Relaxed structures from a DFT study of Cl on Se's site at the intrinsic stacking fault on (111) in ZnSe (F-43m)

They can include metastable forms and reference structures, such as a clean host or a free molecule. Learned potentials proposed many of the starting structures, and made any amorphous part.

A guest at one site (ClSe95Zn96, charge +1), relaxed in r2SCAN:
192
Lattice="12.0207 -6.9402 0 0 13.8803 0 0 0 26.1967" pbc="T T T"
Se 6.013 -3.472 2.44
Se 10.019 -3.471 2.442
Se 0 0 2.443
Se 4.007 -0.001 2.442
Se 8.014 0 2.438
Se 2.003 3.469 2.442
Se 6.009 3.468 2.44
Se 10.017 3.471 2.442
Se 0 6.942 2.44
Se 4.007 6.94 2.438
Se 8.015 6.939 2.442
Se 2.004 10.411 2.442
Zn 6.012 -1.158 3.247
Zn 10.018 -1.156 3.247
Zn 8.013 2.312 3.247
Zn 2.004 5.784 3.247
Zn 6.01 5.782 3.247
Zn 4.008 9.253 3.247
Zn 8.016 -4.628 3.25
Zn 2.004 -1.157 3.252
Zn 0 2.313 3.252
Zn 4.005 2.312 3.25
Zn 10.018 5.783 3.252
Zn 0 9.255 3.25
Se 8.016 -4.628 5.714
Se 2.004 -1.157 5.717
Se 6.013 -1.158 5.707
Se 10.017 -1.155 5.707
Se 0 2.313 5.717
Se 4.006 2.312 5.714
Se 8.013 2.312 5.707
Se 2.005 5.785 5.707
Se 6.009 5.783 5.707
Se 10.018 5.783 5.717
Se 0.001 9.255 5.714
Se 4.009 9.252 5.707
Zn 10.017 -5.783 6.516
Zn 4.013 -2.317 6.511
Zn 8.016 -2.312 6.516
Zn 2.005 1.157 6.515
Zn 6.012 1.154 6.515
Zn 10.016 1.157 6.515
Zn 0.001 4.633 6.511
Zn 4.006 4.628 6.515
Zn 8.009 4.623 6.511
Zn 2.006 8.097 6.515
Zn 6.01 8.094 6.516
Zn 0.001 11.565 6.515
Se 10.006 -5.777 9
Se 4.017 -2.319 8.974
Se 8.014 -2.312 8.978
Se 2.017 1.163 9
Se 6.013 1.156 8.978
Se 10.017 1.155 8.978
Se 0.001 4.637 8.974
Se 4.008 4.628 8.978
Se 8.005 4.621 8.974
Se 2.006 8.096 8.978
Se 6.01 8.096 8.978
Se 0.001 11.552 8.999
Zn 0.001 0 9.625
Zn 6.019 -3.475 9.801
Zn 10.022 -3.448 9.788
Zn 4.026 -0.015 9.788
Zn 8.015 0 9.799
Zn 2.001 3.492 9.788
Zn 6.003 3.465 9.801
Zn 9.997 3.461 9.787
Zn 0.001 6.949 9.801
Zn 4.008 6.94 9.799
Zn 7.997 6.925 9.788
Zn 2.026 10.402 9.787
Cl 12.019 -6.938 12.27
Se 6.018 -3.475 12.263
Se 10.036 -3.462 12.254
Se 4.005 -0.021 12.254
Se 8.014 0 12.262
Se 1.985 3.478 12.254
Se 6.004 3.466 12.263
Se 10.002 3.483 12.254
Se 0.001 6.948 12.263
Se 4.007 6.94 12.262
Se 8.017 6.92 12.254
Se 2.02 10.423 12.254
Zn 9.874 -5.701 13.146
Zn 4.028 -2.326 13.121
Zn 8.014 -2.309 13.098
Zn 2.149 1.24 13.147
Zn 6.015 1.155 13.098
Zn 10.015 1.154 13.098
Zn 0.001 4.65 13.121
Zn 4.008 4.631 13.098
Zn 7.994 4.615 13.121
Zn 2.007 8.094 13.098
Zn 6.007 8.095 13.098
Zn 0.001 11.399 13.147
Se 8.016 -2.314 15.548
Se 6.009 1.155 15.548
Se 10.017 1.158 15.548
Se 4.005 4.626 15.548
Se 2.004 8.099 15.548
Se 6.012 8.095 15.548
Se 10.023 -5.787 15.554
Se 4.012 -2.316 15.561
Se 1.999 1.153 15.554
Se 0 4.632 15.561
Se 8.01 4.624 15.561
Se 0.001 11.573 15.555
Zn 6.019 -3.475 16.385
Zn 10.017 -3.458 16.386
Zn 0 0 16.388
Zn 4.019 -0.006 16.386
Zn 8.014 0 16.379
Zn 2.005 3.483 16.386
Zn 6.003 3.465 16.385
Zn 10.007 3.463 16.386
Zn 0 6.949 16.384
Zn 4.008 6.94 16.379
Zn 8.003 6.935 16.386
Zn 2.015 10.403 16.386
Se 6.011 -3.471 18.827
Se 10.017 -3.472 18.826
Se 0 0 18.823
Se 4.006 0.001 18.826
Se 8.014 0 18.823
Se 2.005 3.468 18.826
Se 6.01 3.47 18.827
Se 10.02 3.47 18.826
Se 0 6.94 18.826
Se 4.007 6.94 18.823
Se 8.015 6.942 18.826
Se 2.002 10.41 18.826
Zn 2.006 -1.158 19.65
Zn 6.012 -1.157 19.648
Zn 10.017 -1.156 19.648
Zn 0 2.316 19.65
Zn 8.014 2.312 19.648
Zn 2.005 5.784 19.648
Zn 6.009 5.783 19.648
Zn 10.015 5.782 19.65
Zn 4.008 9.252 19.648
Zn 8.012 -4.626 19.652
Zn 4.009 2.314 19.652
Zn 0 9.251 19.652
Se 8.014 -4.627 22.098
Se 2.003 -1.157 22.096
Se 6.01 -1.157 22.095
Se 10.017 -1.157 22.095
Se 0 2.312 22.096
Se 4.007 2.313 22.098
Se 8.014 2.313 22.095
Se 2.004 5.783 22.095
Se 6.011 5.783 22.095
Se 10.018 5.783 22.096
Se 0 9.253 22.098
Se 4.007 9.253 22.095
Zn 10.017 -5.784 22.916
Zn 4.007 -2.314 22.915
Zn 8.014 -2.313 22.915
Zn 2.004 1.156 22.916
Zn 6.011 1.156 22.915
Zn 10.017 1.156 22.915
Zn 0 4.627 22.915
Zn 4.007 4.627 22.915
Zn 8.014 4.626 22.915
Zn 2.004 8.096 22.915
Zn 6.01 8.096 22.915
Zn 0 11.567 22.916
Se 10.018 -5.784 25.368
Se 4.008 -2.314 25.367
Se 8.015 -2.314 25.366
Se 2.003 1.156 25.368
Se 6.01 1.156 25.366
Se 10.017 1.157 25.366
Se 0 4.627 25.367
Se 4.006 4.626 25.366
Se 8.014 4.626 25.367
Se 2.004 8.097 25.366
Se 6.011 8.096 25.366
Se 0 11.567 25.368
Zn 6.012 -3.471 26.18
Zn 10.018 -3.471 26.181
Zn 0 0 26.182
Zn 4.007 -0.001 26.181
Zn 8.014 0 26.178
Zn 2.003 3.47 26.181
Zn 6.01 3.469 26.18
Zn 10.017 3.47 26.181
Zn 0 6.941 26.18
Zn 4.007 6.94 26.178
Zn 8.014 6.939 26.181
Zn 2.004 10.41 26.181

A guest at one site (ClSe95Zn96, charge +1), relaxed in r2SCAN:
192
Lattice="12.0207 -6.9402 0 0 13.8803 0 0 0 26.1967" pbc="T T T"
Se 6.011 -3.47 2.442
Se 10.018 -3.47 2.441
Se 0.001 0 2.441
Se 4.007 0 2.441
Se 8.014 0 2.442
Se 2.004 3.47 2.441
Se 6.01 3.47 2.441
Se 10.017 3.47 2.442
Se 0.001 6.94 2.442
Se 4.007 6.94 2.442
Se 8.014 6.94 2.442
Se 2.004 10.411 2.441
Zn 8.015 -4.627 3.255
Zn 2.004 -1.156 3.256
Zn 6.01 -1.156 3.255
Zn 10.018 -1.157 3.255
Zn 0.001 2.313 3.256
Zn 4.007 2.313 3.256
Zn 8.013 2.313 3.255
Zn 2.004 5.783 3.255
Zn 6.01 5.783 3.255
Zn 10.018 5.784 3.255
Zn 0 9.254 3.255
Zn 4.007 9.254 3.255
Se 8.015 -4.628 5.712
Se 2.004 -1.156 5.714
Se 6.011 -1.157 5.711
Se 10.019 -1.157 5.712
Se 0.001 2.313 5.714
Se 4.007 2.313 5.714
Se 8.013 2.313 5.712
Se 2.004 5.783 5.711
Se 6.009 5.783 5.712
Se 10.018 5.784 5.711
Se 0 9.255 5.712
Se 4.007 9.255 5.712
Zn 10.018 -5.785 6.521
Zn 4.008 -2.312 6.521
Zn 8.014 -2.314 6.518
Zn 2.004 1.157 6.522
Zn 6.01 1.156 6.521
Zn 10.018 1.157 6.519
Zn 0.001 4.627 6.521
Zn 4.006 4.627 6.521
Zn 8.014 4.627 6.518
Zn 2.004 8.097 6.518
Zn 6.011 8.097 6.519
Zn -0.001 11.568 6.521
Se 10.018 -5.784 8.984
Se 4.008 -2.313 8.984
Se 8.013 -2.313 8.978
Se 2.004 1.157 8.991
Se 6.01 1.156 8.984
Se 10.017 1.157 8.979
Se 0.001 4.627 8.984
Se 4.006 4.627 8.984
Se 8.015 4.627 8.978
Se 2.004 8.096 8.978
Se 6.011 8.097 8.979
Se 0 11.568 8.984
Zn 6.012 -3.472 9.792
Zn 10.015 -3.468 9.788
Zn 4.01 -0.002 9.792
Zn 8.016 -0.001 9.792
Zn 2.004 3.474 9.791
Zn 6.013 3.472 9.788
Zn 10.016 3.469 9.792
Zn 0 6.942 9.792
Zn 4.008 6.942 9.792
Zn 8.012 6.94 9.792
Zn 12.018 6.938 9.792
Zn 2.004 10.407 9.788
Se 6.011 -3.471 12.261
Se 10.009 -3.465 12.257
Se 4.021 -0.008 12.282
Se 8.016 0 12.261
Se 2.004 3.486 12.282
Se 6.019 3.475 12.257
Se 10.017 3.469 12.26
Se 0 6.942 12.261
Se 4.008 6.942 12.261
Se 8.012 6.94 12.26
Se 12.007 6.932 12.282
Se 2.004 10.4 12.257
Zn 2.003 1.157 12.903
Zn 9.999 -5.769 13.072
Zn 8.007 -2.309 13.086
Zn 12 -2.305 13.072
Zn 6.029 1.171 13.072
Zn 10.017 1.157 13.083
Zn 4.028 4.636 13.072
Zn 8.021 4.631 13.086
Zn 2.004 8.089 13.086
Zn 6.01 8.097 13.083
Zn 0.003 11.544 13.072
Zn 4.004 11.544 13.072
Se 10.02 -5.764 15.538
Se 8.006 -2.309 15.547
Se 12.005 -2.325 15.538
Se 6.008 1.177 15.538
Se 10.018 1.157 15.545
Se 4.023 4.615 15.538
Se 8.022 4.631 15.547
Se 2.004 8.088 15.547
Se 6.011 8.097 15.545
Se 0.019 11.559 15.538
Se 3.989 11.559 15.538
Cl 2.004 1.157 15.55
Zn 9.997 -3.458 16.397
Zn 4.15 -0.082 16.425
Zn 8.019 0.002 16.377
Zn 12.017 0.003 16.377
Zn 6.031 3.482 16.397
Zn 10.017 3.465 16.377
Zn 2.004 3.634 16.425
Zn 4.011 6.943 16.377
Zn 8.01 6.942 16.377
Zn 11.879 6.858 16.425
Zn 2.004 10.387 16.397
Zn 6.012 10.405 16.377
Se 10.007 -3.464 18.832
Se 0.016 0.009 18.827
Se 3.992 0.009 18.827
Se 8.009 0.005 18.822
Se 12.019 -0.007 18.822
Se 2.004 3.452 18.827
Se 6.021 3.476 18.833
Se 10.024 3.472 18.822
Se 4.009 6.933 18.822
Se 8.019 6.945 18.822
Se 2.004 10.398 18.833
Se 6.004 10.412 18.822
Zn 12 -4.614 19.658
Zn 6.014 -1.159 19.651
Zn 10.012 -1.148 19.656
Zn 4.028 2.326 19.658
Zn 8.024 2.314 19.656
Zn 12.017 2.304 19.656
Zn 2.004 5.788 19.651
Zn 6.017 5.792 19.656
Zn 10.014 5.781 19.651
Zn 4.011 9.244 19.656
Zn 8.004 9.255 19.656
Zn 2.004 12.699 19.658
Se 8.011 -4.625 22.099
Se 2.004 -1.157 22.097
Se 6.006 -1.154 22.093
Se 10.015 -1.155 22.099
Se 0 2.314 22.096
Se 4.008 2.314 22.096
Se 8.017 2.315 22.099
Se 2.004 5.779 22.093
Se 6.013 5.785 22.099
Se 10.021 5.786 22.093
Se 0 9.25 22.099
Se 4.007 9.25 22.099
Zn 10.014 -5.782 22.921
Zn 8.011 -2.312 22.92
Zn 12.018 -2.311 22.921
Zn 2.004 1.157 22.92
Zn 6.014 1.158 22.921
Zn 10.017 1.157 22.925
Zn 4.01 4.629 22.921
Zn 8.017 4.628 22.92
Zn 2.004 8.094 22.92
Zn 6.011 8.097 22.925
Zn 0 11.563 22.921
Zn 4.008 11.563 22.921
Se 10.018 -5.783 25.367
Se 4.007 -2.314 25.367
Se 8.013 -2.313 25.367
Se 2.004 1.157 25.366
Se 6.01 1.157 25.367
Se 10.017 1.157 25.371
Se 0 4.627 25.367
Se 4.007 4.627 25.367
Se 8.015 4.628 25.367
Se 2.004 8.095 25.367
Se 6.011 8.097 25.371
Se 0 11.567 25.367
Zn 6.01 -3.47 26.187
Zn 10.017 -3.47 26.186
Zn 0 0 26.186
Zn 4.007 0 26.186
Zn 8.014 0 26.187
Zn 2.004 3.47 26.186
Zn 6.012 3.471 26.186
Zn 10.018 3.47 26.187
Zn 0 6.94 26.187
Zn 4.007 6.94 26.187
Zn 8.014 6.94 26.187
Zn 2.004 10.409 26.186

A guest at one site (ClSe95Zn96, charge +1), relaxed in r2SCAN:
192
Lattice="12.0207 -6.9402 0 0 13.8803 0 0 0 26.1967" pbc="T T T"
Se 6.012 -3.471 2.436
Se 10.019 -3.47 2.442
Se 0 0 2.444
Se 4.007 0 2.444
Se 8.016 0 2.436
Se 2.004 3.471 2.444
Se 6.009 3.47 2.442
Se 10.016 3.469 2.436
Se 0 6.942 2.436
Se 4.008 6.942 2.436
Se 8.012 6.94 2.436
Se 2.004 10.412 2.442
Zn 2.004 -1.157 3.242
Zn 6.015 -1.159 3.238
Zn 10.019 -1.155 3.245
Zn -0.001 2.314 3.242
Zn 4.008 2.314 3.242
Zn 8.015 2.312 3.245
Zn 12.019 2.314 3.245
Zn 2.004 5.789 3.238
Zn 6.009 5.785 3.245
Zn 10.013 5.781 3.238
Zn 4.009 9.254 3.245
Zn 8.014 9.252 3.245
Se 8.014 -4.628 5.708
Se 12.01 -4.62 5.725
Se 6.021 -1.162 5.703
Se 10.019 -1.155 5.708
Se 4.019 2.32 5.725
Se 8.015 2.312 5.708
Se 2.004 5.795 5.703
Se 6.01 5.785 5.708
Se 10.008 5.778 5.703
Se -0.001 9.254 5.708
Se 4.009 9.254 5.708
Se 2.004 12.711 5.724
Zn 2.004 1.157 6.35
Zn 4.03 -2.319 6.51
Zn 8.023 -2.318 6.525
Zn 6.027 1.141 6.51
Zn 10.018 1.157 6.523
Zn 0.007 4.649 6.51
Zn 4.001 4.649 6.51
Zn 8.005 4.622 6.525
Zn 11.999 4.621 6.51
Zn 2.004 8.108 6.525
Zn 6.011 8.097 6.523
Zn 10.002 8.081 6.51
Se 10.021 -5.767 8.971
Se 8.01 -2.31 8.981
Se 12.009 -2.324 8.972
Cl 2.004 1.157 8.99
Se 6.008 1.173 8.972
Se 10.018 1.157 8.98
Se 4.02 4.616 8.972
Se 8.019 4.63 8.981
Se 2.004 8.091 8.981
Se 6.011 8.097 8.98
Se 0.016 11.562 8.972
Se 3.992 11.561 8.972
Zn 10.001 -3.46 9.832
Zn 8.019 0 9.815
Zn 12.019 0.005 9.815
Zn 6.028 3.48 9.832
Zn 10.015 3.466 9.815
Zn 4.01 6.945 9.815
Zn 8.01 6.94 9.815
Zn 2.004 10.391 9.832
Zn 6.014 10.406 9.815
Zn 4.152 -0.083 9.868
Zn 2.004 3.637 9.868
Zn 11.877 6.857 9.868
Se 6.009 -3.469 12.265
Se 10.014 -3.468 12.274
Se 0.006 0.003 12.274
Se 4.002 0.003 12.274
Se 8.013 0.001 12.265
Se 2.004 3.464 12.274
Se 6.014 3.472 12.274
Se 10.019 3.471 12.265
Se 0 6.939 12.265
Se 4.007 6.939 12.265
Se 8.015 6.941 12.265
Se 2.004 10.406 12.274
Zn 10.005 -5.777 13.109
Zn 8.007 -2.31 13.106
Zn 12.009 -2.306 13.109
Zn 2.004 1.157 13.113
Zn 6.023 1.163 13.109
Zn 10.018 1.157 13.102
Zn 4.019 4.634 13.109
Zn 8.021 4.631 13.106
Zn 2.004 8.089 13.106
Zn 6.011 8.097 13.102
Zn 0 11.553 13.109
Zn 4.008 11.553 13.109
Se 10.018 -5.784 15.553
Se 4.007 -2.313 15.553
Se 8.013 -2.313 15.553
Se 2.004 1.157 15.552
Se 6.01 1.156 15.553
Se 10.017 1.157 15.551
Se 0.001 4.627 15.553
Se 4.006 4.627 15.553
Se 8.014 4.627 15.553
Se 2.004 8.096 15.553
Se 6.01 8.097 15.551
Se 0 11.568 15.553
Zn 6.012 -3.471 16.379
Zn 10.016 -3.47 16.378
Zn 4.009 -0.001 16.381
Zn 8.016 0 16.379
Zn 2.004 3.473 16.381
Zn 6.011 3.471 16.378
Zn 10.016 3.469 16.379
Zn 0 6.942 16.379
Zn 4.008 6.942 16.379
Zn 8.012 6.94 16.379
Zn 12.019 6.939 16.381
Zn 2.004 10.409 16.378
Se 6.01 -3.47 18.825
Se 10.017 -3.47 18.824
Se 0 0 18.826
Se 4.006 0 18.826
Se 8.014 0 18.825
Se 2.003 3.47 18.826
Se 6.01 3.47 18.824
Se 10.017 3.47 18.825
Se 0 6.94 18.825
Se 4.007 6.94 18.825
Se 8.014 6.94 18.825
Se 2.003 10.41 18.824
Zn 8.014 -4.627 19.643
Zn 2.003 -1.158 19.644
Zn 6.011 -1.157 19.644
Zn 10.017 -1.157 19.643
Zn -0.001 2.314 19.644
Zn 4.008 2.314 19.645
Zn 8.014 2.314 19.643
Zn 2.003 5.784 19.644
Zn 6.01 5.784 19.643
Zn 10.017 5.783 19.644
Zn 0 9.254 19.643
Zn 4.007 9.254 19.643
Se 8.014 -4.627 22.095
Se 2.003 -1.156 22.096
Se 6.011 -1.157 22.096
Se 10.018 -1.157 22.095
Se 0 2.313 22.096
Se 4.007 2.313 22.096
Se 8.013 2.313 22.095
Se 2.003 5.784 22.096
Se 6.01 5.783 22.095
Se 10.017 5.783 22.096
Se 0 9.254 22.095
Se 4.007 9.254 22.095
Zn 10.017 -5.784 22.909
Zn 4.007 -2.313 22.909
Zn 8.015 -2.314 22.909
Zn 2.003 1.157 22.91
Zn 6.01 1.157 22.909
Zn 10.017 1.157 22.907
Zn 0 4.627 22.909
Zn 4.006 4.627 22.909
Zn 8.013 4.626 22.909
Zn 2.003 8.098 22.909
Zn 6.01 8.097 22.907
Zn 0 11.567 22.909
Se 10.018 -5.784 25.366
Se 4.007 -2.312 25.366
Se 8.016 -2.314 25.365
Se 2.003 1.157 25.367
Se 6.01 1.156 25.366
Se 10.017 1.157 25.363
Se 0.001 4.627 25.366
Se 4.006 4.627 25.366
Se 8.012 4.626 25.365
Se 2.003 8.099 25.365
Se 6.01 8.097 25.363
Se 0 11.568 25.366
Zn 6.011 -3.471 26.172
Zn 10.019 -3.471 26.175
Zn 0 0 26.175
Zn 4.007 0 26.175
Zn 8.015 0 26.172
Zn 2.004 3.47 26.176
Zn 6.009 3.469 26.175
Zn 10.016 3.47 26.172
Zn 0 6.942 26.172
Zn 4.007 6.942 26.172
Zn 8.013 6.94 26.172
Zn 2.003 10.412 26.175

A guest at one site (ClSe95Zn96, charge +1), relaxed in r2SCAN:
192
Lattice="12.0207 -6.9402 0 0 13.8803 0 0 0 26.1967" pbc="T T T"
Se 6.005 -3.466 2.438
Se 10.005 -3.479 2.429
Cl 0 0.001 2.444
Se 4.004 0.017 2.429
Se 8.014 0.001 2.437
Se 2.016 3.461 2.429
Se 6.016 3.474 2.438
Se 10.032 3.466 2.429
Se 0 6.935 2.438
Se 4.007 6.941 2.437
Se 8.017 6.957 2.429
Se 1.989 10.406 2.429
Zn 7.997 -4.616 3.282
Zn 2.147 -1.238 3.321
Zn 6.016 -1.156 3.267
Zn 10.015 -1.151 3.267
Zn 4.024 2.324 3.282
Zn 8.011 2.31 3.267
Zn 0 2.479 3.32
Zn 9.874 5.702 3.321
Zn 2.006 5.789 3.267
Zn 6.005 5.784 3.267
Zn 0 9.235 3.282
Zn 4.01 9.25 3.267
Se 8.004 -4.62 5.72
Se 6.006 -1.151 5.712
Se 10.016 -1.162 5.712
Se 1.988 -1.147 5.721
Se 0 2.297 5.721
Se 4.017 2.32 5.72
Se 8.02 2.316 5.712
Se 2.005 5.778 5.712
Se 6.015 5.789 5.712
Se 10.033 5.793 5.721
Se 0 9.243 5.72
Se 4.001 9.256 5.712
Zn 4.011 -2.315 6.543
Zn 8.008 -2.305 6.545
Zn 10.014 1.149 6.545
Zn 6.02 1.159 6.545
Zn 0 4.633 6.543
Zn 4.012 4.635 6.545
Zn 8.009 4.625 6.543
Zn 2.007 8.09 6.545
Zn 6.001 8.099 6.545
Zn 9.995 -5.77 6.551
Zn 2.026 1.171 6.551
Zn 0 11.542 6.551
Se 10.017 -5.782 8.988
Se 4.003 -2.31 8.984
Se 8.012 -2.311 8.988
Se 2.004 1.158 8.988
Se 6.013 1.159 8.988
Se 10.017 1.155 8.988
Se 0 4.623 8.984
Se 4.009 4.629 8.988
Se 8.018 4.63 8.984
Se 2.004 8.095 8.988
Se 6.008 8.099 8.988
Se 0 11.567 8.988
Zn 6.008 -3.468 9.815
Zn 10.015 -3.467 9.816
Zn 0 0.001 9.816
Zn 4.011 0.002 9.816
Zn 8.014 0.001 9.819
Zn 2.006 3.474 9.816
Zn 6.013 3.472 9.815
Zn 10.016 3.467 9.816
Zn 0 6.939 9.815
Zn 4.007 6.941 9.819
Zn 8.01 6.942 9.816
Zn 2.004 10.408 9.817
Se 6.009 -3.469 12.267
Se 10.017 -3.469 12.268
Se 0 0.001 12.267
Se 4.007 0.001 12.268
Se 8.014 0.001 12.27
Se 2.003 3.471 12.268
Se 6.011 3.472 12.267
Se 10.017 3.471 12.268
Se 0 6.94 12.267
Se 4.007 6.941 12.27
Se 8.014 6.941 12.268
Se 2.003 10.411 12.268
Zn 10.017 -5.782 13.094
Zn 4.007 -2.312 13.095
Zn 8.013 -2.313 13.094
Zn 2.004 1.158 13.094
Zn 6.01 1.158 13.094
Zn 10.018 1.157 13.094
Zn 0 4.627 13.095
Zn 4.007 4.627 13.094
Zn 8.014 4.628 13.095
Zn 2.003 8.097 13.094
Zn 6.01 8.099 13.094
Zn 0 11.568 13.094
Se 10.017 -5.783 15.55
Se 4.007 -2.313 15.551
Se 8.014 -2.313 15.55
Se 2.003 1.157 15.55
Se 6.01 1.158 15.55
Se 10.018 1.158 15.55
Se 0 4.628 15.551
Se 4.006 4.627 15.55
Se 8.013 4.627 15.551
Se 2.003 8.099 15.55
Se 6.011 8.098 15.55
Se 0 11.568 15.55
Zn 6.011 -3.47 16.366
Zn 10.018 -3.469 16.367
Zn 0 0.001 16.366
Zn 4.006 0.001 16.366
Zn 8.014 0.001 16.364
Zn 2.003 3.471 16.367
Zn 6.009 3.471 16.366
Zn 10.017 3.472 16.367
Zn 0 6.942 16.366
Zn 4.007 6.941 16.364
Zn 8.014 6.941 16.367
Zn 2.003 10.412 16.367
Se 6.012 -3.47 18.822
Se 10.018 -3.469 18.823
Se 0 0.001 18.823
Se 4.006 0 18.823
Se 8.014 0.001 18.819
Se 2.003 3.471 18.823
Se 6.009 3.47 18.822
Se 10.017 3.472 18.823
Se 0 6.943 18.822
Se 4.007 6.941 18.819
Se 8.014 6.941 18.823
Se 2.004 10.412 18.823
Zn 8.015 -4.627 19.632
Zn 2.003 -1.156 19.632
Zn 6.011 -1.156 19.628
Zn 10.017 -1.155 19.628
Zn 0 2.314 19.632
Zn 4.005 2.313 19.632
Zn 8.013 2.313 19.628
Zn 2.004 5.786 19.628
Zn 6.009 5.784 19.629
Zn 10.018 5.785 19.632
Zn 0 9.256 19.632
Zn 4.008 9.254 19.628
Se 8.015 -4.627 22.095
Se 2.004 -1.156 22.096
Se 6.012 -1.156 22.089
Se 10.016 -1.154 22.089
Se 0 2.315 22.096
Se 4.006 2.314 22.095
Se 8.013 2.313 22.089
Se 2.004 5.786 22.089
Se 6.008 5.784 22.089
Se 10.017 5.784 22.096
Se 0 9.256 22.095
Se 4.008 9.253 22.089
Zn 10.017 -5.782 22.895
Zn 4.012 -2.315 22.891
Zn 8.015 -2.311 22.898
Zn 2.004 1.158 22.895
Zn 6.011 1.156 22.898
Zn 10.015 1.158 22.898
Zn 0 4.633 22.891
Zn 4.005 4.629 22.898
Zn 8.009 4.625 22.891
Zn 2.005 8.098 22.898
Zn 6.01 8.096 22.898
Zn 0 11.567 22.895
Se 10.006 -5.776 25.378
Se 4.017 -2.318 25.356
Se 8.015 -2.311 25.361
Se 2.015 1.164 25.377
Se 6.011 1.156 25.361
Se 10.016 1.158 25.361
Se 0 4.639 25.356
Se 4.006 4.629 25.361
Se 8.004 4.622 25.356
Se 2.005 8.098 25.361
Se 6.01 8.097 25.361
Se 0 11.555 25.378
Zn 0 0.001 26.002
Zn 6.019 -3.474 26.178
Zn 10.024 -3.447 26.164
Zn 4.023 -0.015 26.164
Zn 8.014 0.001 26.176
Zn 1.997 3.493 26.164
Zn 6.002 3.466 26.178
Zn 9.995 3.465 26.164
Zn 4.007 6.941 26.176
Zn 7.998 6.925 26.164
Zn 0 6.951 26.178
Zn 2.026 10.406 26.164
